Relaxed point defects in BiAuO3 (Pbcm)

Each is one defect in a periodic cell, named by the atoms that it adds and removes. Nearby atoms may have rearranged, and its site needn't be the most stable one. Unless it was free, the lattice is the bulk crystal's, which may come from another functional.

O in place of one Bi atom (Au16Bi15O49, charge -2, atomic moments summing to 0.9 μB), loosely relaxed in r2SCAN:
80
Lattice="-8.1138 0 5.5992 8.1138 0 5.5992 0 13.0604 0" pbc="T T T"
Au 0.28 2.217 1.396
Bi -1.151 5.504 1.371
Au -0.325 8.745 1.403
Bi 1.251 12.108 1.522
O -3.047 0.935 2.723
O 0.855 0.896 2.731
O 3.448 3.413 2.702
O 2.998 7.519 2.727
O 3.152 11.89 2.7
O -0.701 3.28 2.8
O -2.992 5.555 2.793
O 1.142 5.556 2.836
O -1.068 7.488 2.759
O -3.404 9.765 2.797
O 0.625 9.769 2.836
O -1.167 12.073 2.935
Bi -1.171 0.96 4.086
Bi -5.243 0.996 4.191
Au -3.723 4.307 4.164
Au 0.31 4.344 4.186
Au 4.443 4.33 4.162
Bi 1.215 7.541 4.162
Bi -2.91 7.558 4.172
Bi 5.262 7.557 4.192
Au 3.822 10.719 4.186
Au -4.404 10.827 4.184
Au -0.321 10.857 4.241
O 1.005 1.603 5.303
O 1.874 0.54 5.446
O -6.987 5.587 5.516
O -2.971 5.579 5.508
O 1.097 5.594 5.517
O 5.216 5.585 5.515
O 4.842 9.637 5.54
O -3.376 9.755 5.523
O -5.143 12.13 5.511
O -3.103 0.972 5.567
O -4.746 3.32 5.592
O 3.478 3.42 5.648
O 7.462 3.371 5.633
O -0.759 3.463 5.646
O -5.104 7.52 5.591
O 3.026 7.467 5.604
O 7.065 7.48 5.644
O -7.426 9.738 5.583
O 0.681 9.785 5.603
O 7.053 12.067 5.57
O -0.905 12.236 5.566
O 5.236 0.938 5.697
O -7.016 0.955 5.681
O -1.109 7.518 5.665
O 3.16 11.582 5.844
Bi 1.274 11.98 6.948
Bi 5.177 12.074 6.905
Au 4.4 2.235 6.955
Au -3.723 2.264 6.963
Au 0.261 2.359 6.981
Bi -5.166 5.473 7.001
Bi 2.919 5.462 6.965
Bi -1.166 5.561 6.967
Au 3.768 8.715 6.974
Au -4.357 8.758 6.954
Au -0.321 8.768 7.006
Bi -2.962 12.13 7.066
O -2.828 0.991 8.202
O 1.072 0.985 8.196
O 3.391 3.291 8.347
O 2.991 7.505 8.347
O -3.3 9.765 8.326
O 1.098 5.547 8.406
O -2.977 5.592 8.375
O -1.038 7.517 8.37
O 0.676 9.79 8.41
O -0.719 3.243 8.483
O -1.161 12.074 8.541
O 2.939 12.134 8.494
Bi -1.201 0.968 9.768
Au 0.333 4.331 9.794
Bi 1.198 7.543 9.791
Au -0.331 10.81 9.829

O in place of one Bi atom (Au16Bi15O49, charge -4, atomic moments summing to 0.9 μB), loosely relaxed in r2SCAN:
80
Lattice="-8.1138 0 5.5992 8.1138 0 5.5992 0 13.0604 0" pbc="T T T"
Bi 1.177 11.911 1.266
Au -0.298 8.765 1.405
Au 0.267 2.306 1.465
Bi -1.155 5.514 1.506
O 3.051 11.666 2.505
O 3.576 3.406 2.699
O 2.919 7.463 2.744
O -2.915 1.059 2.774
O 1.276 1.156 2.806
O -2.966 5.522 2.834
O -1.032 7.524 2.763
O 0.69 9.822 2.777
O -0.73 3.369 2.851
O 1.104 5.498 2.895
O -3.327 9.623 2.854
O -0.963 12.225 2.874
O 1.926 1.821 3.758
Au -4.571 10.754 3.982
Bi -5.404 1.051 4.137
Au 3.762 10.698 4.132
Au -3.714 4.319 4.228
Au 4.479 4.332 4.214
Bi 1.203 7.509 4.223
Bi 5.309 7.562 4.247
Au -0.329 10.846 4.167
Bi -1.281 0.943 4.303
Au 0.327 4.303 4.269
Bi -2.869 7.745 4.302
O -5.616 12.099 5.064
O 0.626 9.694 5.522
O 6.994 12.049 5.488
O -1.185 12.057 5.48
O -3.18 0.836 5.564
O -4.731 3.319 5.641
O 1.158 5.532 5.596
O -6.968 5.551 5.61
O 5.17 5.593 5.604
O -1.018 7.414 5.643
O -4.998 7.477 5.611
O 3.014 7.497 5.597
O 4.784 9.741 5.589
O -7.426 9.87 5.638
O 3.051 11.844 5.566
O -0.724 3.331 5.693
O 7.357 3.33 5.662
O 3.456 3.414 5.664
O -2.975 5.49 5.657
O 7.08 7.5 5.657
O 5.133 0.943 5.761
O -7.123 1.002 5.766
O 0.848 0.952 5.799
O -2.992 9.522 5.759
Bi 1.285 12.162 6.844
Au -3.715 2.174 6.96
Au 4.412 2.298 7.01
Bi -5.143 5.463 7.028
Bi -1.153 5.477 7.01
Bi 2.988 5.46 7.002
Au -4.199 8.623 7.041
Au -0.299 8.7 6.997
Au 3.788 8.703 6.988
Bi -2.947 11.902 6.986
Bi 4.955 12.203 7.029
Au 0.148 2.232 7.122
O 3 12.96 7.854
O -2.874 0.841 8.157
O 2.992 7.477 8.342
O 3.392 3.374 8.37
O -0.977 7.465 8.412
O -3.233 9.657 8.439
O 0.675 9.691 8.432
O -0.773 3.402 8.47
O 1.163 5.539 8.54
O -2.905 5.616 8.469
O -1.237 11.976 8.461
O 0.741 0.979 8.552
Bi -1.305 0.881 9.804
Bi 1.252 7.508 9.774
Au -0.371 10.773 9.768
Au 0.305 4.335 9.877

O in place of one Au atom (Au15Bi16O49, charge -1), loosely relaxed in r2SCAN:
80
Lattice="-8.1138 0 5.5992 8.1138 0 5.5992 0 13.0604 0" pbc="T T T"
O 0.233 2.919 1.405
Bi -1.232 5.669 1.397
Au -0.344 8.753 1.404
Bi 1.143 12.181 1.4
O -0.575 3.22 2.604
O -2.931 0.92 2.705
O 3.401 3.323 2.77
O -3.039 5.583 2.802
O 1.102 5.619 2.83
O -1.138 7.522 2.758
O 2.974 7.51 2.754
O -3.477 9.724 2.811
O 0.675 9.705 2.831
O -1.115 12.03 2.824
O 3.154 12.112 2.775
O 1.029 0.677 2.947
Bi -1.011 0.935 4.091
Bi 2.829 0.934 4.143
Au 0.349 4.305 4.115
Au -3.726 4.312 4.183
Au 4.388 4.312 4.197
Bi 1.171 7.548 4.195
Bi -2.949 7.57 4.234
Bi 5.164 7.567 4.166
Au -4.378 10.823 4.223
Au -0.313 10.801 4.185
Au 3.74 10.823 4.173
Bi -5.286 0.937 4.255
O -7.088 0.684 5.452
O -0.652 3.294 5.546
O 1.033 5.513 5.531
O -2.969 5.57 5.534
O -0.994 12.133 5.501
O 2.911 12.102 5.474
O -4.701 3.318 5.617
O 3.413 3.308 5.633
O -7.038 5.631 5.582
O 5.106 5.578 5.565
O 2.957 7.447 5.617
O -5.124 7.513 5.62
O -7.453 9.699 5.562
O -3.365 9.734 5.565
O 4.647 9.724 5.581
O 0.668 9.789 5.605
O 6.994 12.032 5.571
O -4.957 12.114 5.623
O 5.184 0.92 5.693
O -2.906 0.996 5.677
O 1.048 1.012 5.658
O -1.11 7.489 5.67
O 6.941 7.524 5.671
O 7.513 3.254 5.804
Au 4.409 2.207 6.997
Au -3.692 2.254 6.998
Au 0.321 2.278 6.999
Bi 2.891 5.43 7.002
Bi -5.221 5.486 7.001
Bi -1.173 5.515 6.99
Au -0.335 8.749 7.004
Au 3.664 8.708 6.992
Au -4.38 8.754 6.993
Bi 1.114 12.1 7.001
Bi 5.195 12.089 6.997
Bi -2.901 12.198 7.001
O -2.911 0.999 8.328
O 1.058 1.009 8.331
O 3.404 3.308 8.356
O -2.996 5.573 8.433
O 2.935 7.448 8.356
O -1.083 7.488 8.353
O -3.371 9.733 8.425
O 0.673 9.8 8.388
O -0.643 3.281 8.466
O 1.055 5.503 8.48
O -0.989 12.14 8.493
O 2.899 12.1 8.527
Bi 1.168 7.548 9.794
Au -0.321 10.801 9.81
Bi -1.013 0.943 9.908
Au 0.35 4.306 9.892

O in place of one Au atom (Au15Bi16O49, charge -3), loosely relaxed in r2SCAN:
80
Lattice="-8.1138 0 5.5992 8.1138 0 5.5992 0 13.0604 0" pbc="T T T"
O -0.324 2.346 0.467
Au -0.352 8.71 1.443
Bi 1.176 12.079 1.429
Bi -1.152 5.375 1.533
O -2.851 0.989 2.661
O 1.08 0.752 2.816
O 3.352 3.338 2.777
O -1.069 7.481 2.835
O 2.922 7.492 2.75
O -3.353 9.731 2.827
O -1.066 12.073 2.792
O 3.125 12.061 2.793
O -0.768 3.382 2.942
O -2.997 5.568 2.858
O 1.068 5.595 2.924
O 0.631 9.722 2.862
Bi -0.901 1.244 3.847
Bi 2.886 0.924 4.111
Bi -5.239 0.868 4.25
Au -3.749 4.314 4.209
Au 4.369 4.32 4.203
Bi -2.899 7.558 4.22
Bi 1.173 7.561 4.223
Au -4.278 10.799 4.248
Au 3.786 10.807 4.177
Au -0.327 10.862 4.211
Au 0.266 4.383 4.293
Bi 5.249 7.528 4.274
O -7.043 0.351 5.293
O 7.084 3.501 5.516
O 6.934 12.025 5.53
O 2.947 12.092 5.459
O 1.079 1.059 5.646
O -4.762 3.334 5.623
O 3.381 3.307 5.618
O 5.166 5.543 5.567
O -7.118 5.582 5.641
O -2.997 5.555 5.589
O 1.1 5.626 5.642
O -5.128 7.482 5.646
O 3.02 7.524 5.625
O -7.491 9.716 5.615
O -3.304 9.675 5.595
O 0.631 9.831 5.642
O 4.747 9.766 5.601
O -0.931 12.177 5.57
O 5.122 0.925 5.65
O -2.94 1.033 5.661
O -0.727 3.35 5.67
O -1.132 7.513 5.696
O 7.006 7.474 5.689
O -4.88 12.046 5.659
Au 4.406 2.234 6.971
Au -3.76 2.253 6.992
Au 0.322 2.303 7.006
Bi -5.277 5.469 7.025
Bi -1.218 5.516 7.013
Bi 2.918 5.502 7.019
Au -4.351 8.71 7.017
Au -0.328 8.748 7.039
Au 3.747 8.753 7.007
Bi 5.202 12.098 7.012
Bi -2.835 12.237 6.96
Bi 1.042 12.16 6.962
O -3.001 1 8.328
O 1.129 1.038 8.302
O 3.418 3.321 8.352
O -0.698 3.364 8.372
O -3.001 5.581 8.441
O -1.031 7.477 8.406
O 2.972 7.517 8.354
O -3.337 9.689 8.441
O 0.707 9.751 8.436
O -0.912 12.06 8.396
O 3.021 12.081 8.544
O 1.232 5.558 8.551
Au 0.218 4.4 9.818
Bi 1.173 7.534 9.83
Au -0.317 10.786 9.801
Bi -0.961 0.967 10.027

O in place of one Au atom (Au15Bi16O49, charge -5), loosely relaxed in r2SCAN:
80
Lattice="-8.1138 0 5.5992 8.1138 0 5.5992 0 13.0604 0" pbc="T T T"
O -0.98 0.746 1.399
Bi -1.099 5.218 1.399
Au -0.337 8.704 1.4
Bi 0.862 12.354 1.4
O -3.163 1.084 2.769
O -0.728 3.398 2.839
O 3.35 3.397 2.759
O -2.96 5.54 2.825
O 1.071 5.567 2.83
O -1.056 7.489 2.795
O 2.969 7.531 2.758
O -3.327 9.718 2.824
O 3.178 12.087 2.803
O 1.123 0.794 2.937
O 0.642 9.673 2.858
O -1.121 11.95 2.957
Bi -0.944 1.269 3.592
Bi 2.947 0.886 4.146
Au -3.762 4.354 4.2
Au 0.292 4.381 4.236
Au 4.356 4.361 4.195
Bi -2.853 7.576 4.152
Bi 1.169 7.605 4.165
Bi 5.263 7.574 4.243
Au -4.28 10.81 4.225
Au 3.837 10.813 4.166
Bi -5.166 0.885 4.253
Au -0.298 10.763 4.276
O 6.997 11.952 5.437
O 2.994 12.082 5.446
O -6.983 0.811 5.481
O 7.359 3.4 5.547
O -7.467 9.676 5.546
O 4.953 1.085 5.624
O -4.771 3.393 5.639
O -0.69 3.375 5.645
O 3.292 3.432 5.616
O -7.051 5.554 5.576
O -2.967 5.558 5.571
O 1.107 5.603 5.586
O 5.158 5.552 5.569
O -5.149 7.525 5.643
O -1.081 7.509 5.635
O 7.067 7.494 5.595
O 2.993 7.551 5.619
O -3.286 9.686 5.565
O 0.763 9.698 5.602
O 4.786 9.723 5.571
O -4.943 12.082 5.586
O -2.968 1.049 5.673
O 1.129 1.036 5.697
O -0.891 12.054 5.653
Au -3.749 2.297 6.998
Au 0.334 2.299 7
Au 4.225 2.328 6.996
Bi -5.23 5.48 6.996
Bi -1.158 5.505 6.994
Bi 2.902 5.556 7
Au -4.328 8.736 6.997
Au -0.271 8.713 6.999
Au 3.768 8.763 6.996
Bi 1.032 12.203 6.999
Bi -2.828 12.261 6.998
Bi 5.345 12.29 6.996
O 1.106 1.036 8.318
O -2.947 1.051 8.314
O -0.699 3.384 8.342
O -0.895 12.032 8.336
O 3.287 3.43 8.376
O -2.964 5.569 8.427
O 1.116 5.602 8.421
O -1.07 7.501 8.363
O 2.994 7.549 8.372
O -3.283 9.694 8.42
O 0.767 9.684 8.403
O 2.993 12.08 8.544
Au -0.294 10.758 9.723
Au 0.283 4.379 9.759
Bi 1.164 7.602 9.832
Bi -0.937 1.268 10.402

O in place of one Au atom (Au15Bi16O49, charge -2, atomic moments summing to 0.9 μB), loosely relaxed in r2SCAN:
80
Lattice="-8.1138 0 5.5992 8.1138 0 5.5992 0 13.0604 0" pbc="T T T"
O 0.187 2.874 1.398
Bi -1.189 5.615 1.4
Au -0.34 8.746 1.402
Bi 1.14 12.172 1.4
O -0.618 3.198 2.618
O -2.932 0.929 2.712
O 3.388 3.311 2.784
O -2.963 5.572 2.843
O 1.085 5.636 2.827
O -1.115 7.502 2.751
O 2.989 7.504 2.757
O -3.447 9.75 2.806
O 0.658 9.719 2.83
O -1.12 12.043 2.824
O 3.144 12.101 2.775
O 1.025 0.674 2.949
Bi 2.829 0.942 4.146
Bi -1.01 0.97 4.075
Au -3.719 4.303 4.188
Au 0.33 4.289 4.152
Au 4.393 4.305 4.2
Bi -2.93 7.529 4.229
Bi 1.162 7.523 4.2
Bi 5.185 7.528 4.17
Au -4.369 10.82 4.225
Au -0.328 10.812 4.189
Au 3.743 10.82 4.173
Bi -5.285 0.939 4.252
O -7.093 0.667 5.444
O -2.956 5.565 5.532
O 5.168 5.568 5.538
O -0.993 12.144 5.511
O 2.92 12.099 5.477
O -4.72 3.309 5.608
O -0.701 3.287 5.595
O 3.406 3.288 5.62
O -7.039 5.634 5.573
O 1.031 5.587 5.599
O -5.117 7.505 5.631
O 2.987 7.461 5.622
O -7.463 9.717 5.567
O -3.358 9.741 5.574
O 0.661 9.812 5.612
O 4.674 9.751 5.591
O 6.989 12.041 5.572
O -4.965 12.102 5.626
O 5.187 0.929 5.692
O -2.928 0.996 5.673
O 1.056 1.009 5.657
O -1.095 7.502 5.655
O 6.983 7.503 5.662
O 7.491 3.207 5.756
Au 4.402 2.211 6.999
Au -3.71 2.254 6.998
Au 0.295 2.26 6.999
Bi -5.261 5.499 7.001
Bi -1.144 5.496 6.99
Bi 2.837 5.482 6.997
Au 3.697 8.722 6.995
Au -4.367 8.751 6.997
Au -0.342 8.763 7
Bi 1.108 12.102 7
Bi 5.188 12.091 6.999
Bi -2.903 12.2 7
O -2.931 0.999 8.33
O 1.068 1.008 8.333
O -0.693 3.282 8.415
O 3.4 3.29 8.372
O -2.971 5.567 8.448
O 1.036 5.573 8.414
O -1.075 7.501 8.355
O 2.967 7.46 8.358
O -3.36 9.741 8.422
O 0.665 9.815 8.383
O -0.99 12.144 8.482
O 2.911 12.095 8.524
Au 0.331 4.292 9.848
Bi 1.16 7.526 9.793
Au -0.325 10.814 9.808
Bi -1.01 0.969 9.923

Bi in place of one O atom (Au16Bi17O47, charge +1), loosely relaxed in r2SCAN:
80
Lattice="-8.1138 0 5.5992 8.1138 0 5.5992 0 13.0604 0" pbc="T T T"
Bi -1.184 5.578 1.38
Au -0.275 8.789 1.427
Bi 1.157 12.09 1.427
Au 0.196 2.223 1.457
O -2.972 5.854 2.585
O -3.109 0.891 2.827
O 1.006 0.981 2.8
O -0.754 3.302 2.842
O -0.929 7.538 2.836
O 2.97 7.635 2.786
O -3.344 9.733 2.793
O 0.707 9.86 2.787
O -1.055 12.119 2.83
O 3.352 3.215 2.889
O 1.174 5.621 2.932
O 2.927 12.097 2.858
Bi -5.105 0.684 4
Au -3.679 4.341 4.071
Bi -2.837 7.539 4.125
Bi 2.911 0.993 4.185
Au 0.338 4.309 4.21
Au 4.403 4.321 4.173
Bi 5.276 7.595 4.249
Au -4.346 10.738 4.195
Au -0.326 10.846 4.185
Au 3.721 10.845 4.203
Bi -1.176 1.003 4.268
Bi 1.095 7.547 4.291
O -2.91 5.609 5.435
O 5.236 5.606 5.435
O -6.965 5.477 5.467
O -5.157 12.04 5.475
O 7.06 12.072 5.51
O 1.035 0.965 5.61
Bi -5.549 3.262 5.578
O -0.667 3.266 5.604
O 3.495 3.263 5.597
O 7.326 3.261 5.599
O 1.031 5.565 5.59
O 3.002 7.477 5.643
O -7.421 9.798 5.606
O -3.313 9.79 5.6
O 0.638 9.795 5.602
O 4.724 9.793 5.598
O -1.043 12.111 5.551
O 3.004 12.113 5.556
O -2.947 0.911 5.745
O -6.959 1.056 5.733
O -5.148 7.536 5.72
O -1.046 7.485 5.66
O 7.048 7.522 5.701
O 5.229 0.918 5.752
Bi -1.172 5.527 6.928
Bi 1.096 12.041 6.913
Bi 5.278 11.993 6.946
Au 0.341 2.218 6.992
Au 4.402 2.203 7.018
Bi 2.916 5.538 7.017
Au -0.324 8.747 7.024
Au 3.723 8.743 6.996
Au -4.348 8.841 7.004
Au -3.705 2.182 7.115
Bi -2.838 12.051 7.079
Bi -5.118 5.83 7.203
O 1.179 0.906 8.27
O 3.36 3.317 8.305
O 2.923 7.494 8.34
O -0.753 3.219 8.363
O -3.116 5.636 8.363
O 1.01 5.552 8.406
O -1.048 7.473 8.381
O 0.71 9.736 8.417
O -3.35 9.851 8.405
O 2.976 11.946 8.411
O -0.932 12.047 8.371
O -2.957 0.695 8.591
Au 0.192 4.307 9.743
Bi -1.178 0.957 9.816
Bi 1.158 7.496 9.774
Au -0.272 10.802 9.781

Bi in place of one O atom (Au16Bi17O47, charge +3), loosely relaxed in r2SCAN:
80
Lattice="-8.1138 0 5.5992 8.1138 0 5.5992 0 13.0604 0" pbc="T T T"
Au 0.442 1.977 1.081
Bi -1.135 5.447 1.403
Au -0.39 8.663 1.456
Bi 1.051 11.699 1.815
O 1.078 0.809 2.602
O -2.87 1.149 2.66
O 3.327 3.23 2.747
O -2.952 5.743 2.793
O -0.985 7.389 2.842
O 2.994 7.473 2.771
O -3.436 9.941 2.828
O -0.596 3.161 2.878
O 1.079 5.58 2.859
O 0.576 9.74 2.875
O -1.104 11.956 2.879
O 2.86 11.962 3.011
Bi -4.506 1.462 4.048
Bi 2.836 1.028 4.121
Bi -0.913 1.229 4.062
Au 4.345 4.282 4.122
Au -3.609 4.473 4.135
Au 0.345 4.294 4.208
Bi 5.21 7.419 4.227
Bi 1.171 7.475 4.228
Bi -2.805 7.604 4.212
Au -0.418 10.763 4.323
Au 3.752 10.798 4.306
Au -4.444 10.861 4.315
O 7.478 3.141 5.448
O 4.974 1.005 5.472
O -2.881 1.174 5.503
O -0.666 3.186 5.537
O 3.329 3.24 5.481
O -4.593 3.336 5.464
O -7.061 5.538 5.52
O 5.155 5.496 5.477
O 1.109 5.602 5.545
O -2.935 5.717 5.491
O 1.031 0.95 5.564
O -7.613 9.718 5.625
O 6.931 12.034 5.637
O -5.177 7.521 5.712
O -1.033 7.495 5.661
O 3.051 7.513 5.699
O -3.366 9.846 5.683
O 0.653 9.822 5.718
O 4.816 9.87 5.734
O -5.279 12.005 5.726
O -1.062 11.99 5.718
O 2.996 12.039 5.662
O 6.982 7.38 5.752
Au 4.426 2.307 6.833
Au -3.73 2.296 6.931
Bi 1.137 11.991 6.864
Au 0.336 2.206 6.958
Bi -5.265 5.589 6.993
Bi -1.15 5.569 7.002
Bi 2.873 5.628 6.996
Au -4.38 8.769 7.049
Bi -2.86 11.882 7.026
Bi 5.244 11.889 7.029
Au -0.354 8.738 7.054
Au 3.741 8.799 7.059
O 1.319 1.069 8.245
O -3.155 0.991 8.283
O -0.677 3.249 8.337
O 2.92 7.525 8.347
O 3.582 3.314 8.36
O -2.994 5.566 8.41
O 1.07 5.607 8.433
O -1.106 7.433 8.357
O -3.369 9.87 8.409
O 0.542 9.79 8.466
O -1.238 12.093 8.539
O 2.723 12.092 8.695
Bi -1.537 1.292 9.668
Au 0.327 4.29 9.735
Bi 1.159 7.517 9.818
Au -0.552 10.727 9.849
Bi 1.153 12.948 10.15

Bi in place of one O atom (Au16Bi17O47, charge -1), loosely relaxed in r2SCAN:
80
Lattice="-8.1138 0 5.5992 8.1138 0 5.5992 0 13.0604 0" pbc="T T T"
Au 0.244 2.176 1.425
Bi -1.18 5.6 1.369
Au -0.307 8.79 1.449
Bi 1.157 12.024 1.413
O -2.975 5.911 2.565
O -3.074 0.917 2.812
O 1.029 0.943 2.785
O -0.701 3.275 2.818
O 2.958 7.743 2.842
O -3.322 9.735 2.784
O 0.704 9.813 2.827
O -1.088 12.103 2.847
O 3.4 3.193 2.894
O 1.18 5.607 2.937
O -0.916 7.537 2.865
O 2.935 12.089 2.86
Bi -5.156 0.708 4.077
Au -3.644 4.375 4.062
Bi -2.843 7.56 4.142
Bi -1.188 0.996 4.243
Bi 2.907 1.001 4.169
Au 0.333 4.307 4.213
Au 4.426 4.306 4.178
Bi 5.215 7.571 4.221
Au -4.347 10.714 4.187
Au -0.327 10.841 4.195
Au 3.741 10.849 4.204
Bi 1.135 7.553 4.265
O -2.92 5.639 5.449
O 5.232 5.602 5.446
O -7.072 5.674 5.481
O -5.175 11.94 5.534
O 6.981 12.035 5.481
O -1.063 12.11 5.538
O 3.021 12.121 5.548
O 1.046 0.97 5.601
Bi -5.469 3.262 5.584
O -0.696 3.263 5.599
O 3.486 3.261 5.592
O 7.379 3.26 5.599
O 1.033 5.558 5.599
O 3.019 7.471 5.648
O -7.473 9.795 5.61
O -3.286 9.793 5.6
O 0.653 9.795 5.605
O 4.735 9.795 5.601
O -7.062 0.851 5.721
O -2.948 0.882 5.735
O 5.225 0.919 5.738
O -1.07 7.487 5.674
O -5.175 7.649 5.662
O 6.964 7.557 5.735
Bi 1.138 12.036 6.939
Au 0.336 2.22 6.984
Au 4.431 2.223 7.006
Bi -1.183 5.534 6.953
Bi 2.91 5.53 7.033
Au -0.326 8.749 7.017
Au 3.74 8.74 6.995
Au -4.348 8.872 7.012
Bi 5.218 12.017 6.975
Au -3.663 2.15 7.125
Bi -5.169 5.818 7.123
Bi -2.839 12.032 7.061
O 1.182 0.922 8.263
O 3.413 3.345 8.29
O 2.925 7.5 8.335
O -0.915 12.043 8.347
O -0.702 3.243 8.382
O -3.084 5.618 8.376
O 1.033 5.585 8.419
O -1.077 7.484 8.368
O -3.322 9.848 8.417
O 0.707 9.772 8.387
O 2.961 11.841 8.354
O -2.952 0.638 8.61
Bi -1.17 0.932 9.826
Au 0.239 4.349 9.773
Bi 1.153 7.563 9.788
Au -0.303 10.796 9.766

Bi in place of one O atom (Au16Bi17O47, charge -3), loosely relaxed in r2SCAN:
80
Lattice="-8.1138 0 5.5992 8.1138 0 5.5992 0 13.0604 0" pbc="T T T"
Bi -1.221 5.536 1.366
Au -0.297 8.773 1.42
Bi 1.205 12.04 1.472
Au -0.086 2.264 1.791
O -2.981 5.871 2.613
O -2.992 0.884 2.725
O 3.263 12.051 2.69
O 3.329 3.375 2.797
O 1.051 5.655 2.834
O -0.975 7.555 2.831
O 3.007 7.613 2.828
O -3.293 9.739 2.808
O 0.711 9.777 2.816
O -1.073 3.581 2.935
O -1.161 12.014 2.873
O 1.077 0.206 3.326
Bi -4.912 0.795 4.014
Bi -2.893 7.505 4.096
Au 3.861 10.819 4.138
Bi -0.949 0.9 4.15
Bi 2.929 0.902 4.182
Au -3.788 4.224 4.245
Au 4.392 4.321 4.198
Au 0.264 4.396 4.197
Bi 1.141 7.516 4.239
Bi 5.226 7.582 4.23
Au -4.344 10.757 4.179
Au -0.305 10.787 4.212
O 7.181 3.382 5.291
O -7.089 5.611 5.351
O 3.077 12.113 5.437
O 1.258 5.551 5.466
O 5.135 5.626 5.516
O -5.199 12.034 5.45
O -0.929 12.133 5.548
O 7.107 12.059 5.505
O -0.641 3.294 5.597
O 3.443 3.315 5.639
O -3.082 5.611 5.565
O -1.028 7.458 5.619
O -7.429 9.738 5.579
O -3.342 9.793 5.603
O 0.713 9.776 5.61
O 4.758 9.761 5.592
O -3.066 0.917 5.663
O 5.277 0.943 5.664
O 1.197 1.049 5.708
Bi -6.008 3.085 5.69
O 2.983 7.492 5.715
O -5.244 7.599 5.705
O 7.008 7.568 5.664
O -7.131 0.998 6.164
Bi -1.252 5.544 6.935
Bi 5.291 12.023 6.914
Au -3.807 2.215 7.044
Au 4.461 2.225 6.975
Au 0.379 2.28 7.003
Bi 2.959 5.53 7.04
Au -0.309 8.732 6.987
Au -4.351 8.816 7.01
Au 3.754 8.762 7.022
Bi 1.141 12.108 7
Bi -5.137 5.706 7.117
Bi -2.786 12.168 7.064
O 1.185 0.966 8.319
O -0.821 3.288 8.256
O 1.028 5.68 8.272
O -1.145 7.488 8.313
O 3.051 11.908 8.313
O -0.819 12.031 8.328
O 3.393 3.13 8.412
O -3.074 5.61 8.388
O 3.003 7.549 8.407
O -3.242 9.738 8.401
O 0.725 9.749 8.371
O -2.721 0.805 8.483
Au 0.104 4.447 9.583
Bi 1.152 7.558 9.786
Au -0.233 10.807 9.766
Bi -1.07 1.122 9.89

Bi in place of one O atom (Au16Bi17O47, charge +2, atomic moments summing to 0.9 μB), loosely relaxed in r2SCAN:
80
Lattice="-8.1138 0 5.5992 8.1138 0 5.5992 0 13.0604 0" pbc="T T T"
Au 0.38 1.997 1.087
Bi -1.133 5.438 1.405
Au -0.398 8.673 1.455
Bi 1.007 11.706 1.788
O -2.72 1.151 2.524
O 1.022 0.829 2.625
O 3.331 3.236 2.73
O -2.942 5.757 2.806
O -0.982 7.4 2.848
O 2.964 7.458 2.763
O -3.399 9.919 2.815
O -0.647 3.219 2.934
O 1.067 5.58 2.876
O 0.58 9.761 2.855
O -1.099 11.951 2.892
O 2.791 11.963 3.028
Bi -0.889 1.245 4.025
Bi -4.419 1.459 3.979
Bi 2.82 1.012 4.114
Au 4.334 4.291 4.115
Au -3.594 4.473 4.135
Au 0.319 4.327 4.248
Bi 5.214 7.436 4.235
Bi 1.171 7.492 4.242
Bi -2.795 7.605 4.225
Au -4.409 10.818 4.314
Au -0.406 10.754 4.331
Au 3.722 10.799 4.304
O 4.938 0.997 5.433
O 7.415 3.157 5.444
O -4.571 3.299 5.439
O 1.013 0.946 5.544
O -2.888 1.101 5.535
O 3.308 3.265 5.48
O 5.143 5.505 5.476
O -2.932 5.705 5.516
O -0.692 3.226 5.578
O -7.098 5.534 5.551
O 1.118 5.631 5.57
O -7.635 9.759 5.641
O 6.866 12.093 5.605
O -5.181 7.494 5.705
O -1.034 7.49 5.676
O 3.047 7.53 5.686
O -3.348 9.785 5.679
O 0.661 9.79 5.709
O 4.81 9.868 5.71
O -1.045 11.958 5.741
O 2.993 12.055 5.666
O 6.967 7.387 5.758
O -5.244 11.878 5.767
Au 4.462 2.33 6.789
Au 0.337 2.206 6.946
Au -3.733 2.262 6.93
Bi 1.144 12.017 6.92
Bi -5.286 5.569 6.999
Bi -1.16 5.557 7.017
Bi 2.882 5.634 7.001
Au -4.388 8.742 7.047
Au 3.747 8.806 7.048
Bi -2.875 11.886 6.998
Bi 5.223 11.923 7.033
Au -0.347 8.737 7.068
O 1.328 1.007 8.161
O -3.17 0.949 8.287
O -0.659 3.239 8.338
O 3.62 3.363 8.309
O 2.911 7.547 8.342
O -2.998 5.574 8.406
O -1.091 7.434 8.383
O -3.408 9.855 8.411
O 1.105 5.599 8.468
O 0.542 9.799 8.484
O -1.268 12.094 8.522
O 2.804 12.104 8.705
Bi -1.515 1.176 9.678
Au 0.314 4.281 9.749
Bi 1.156 7.519 9.814
Au -0.546 10.779 9.852
Bi 1.302 0.011 10.217
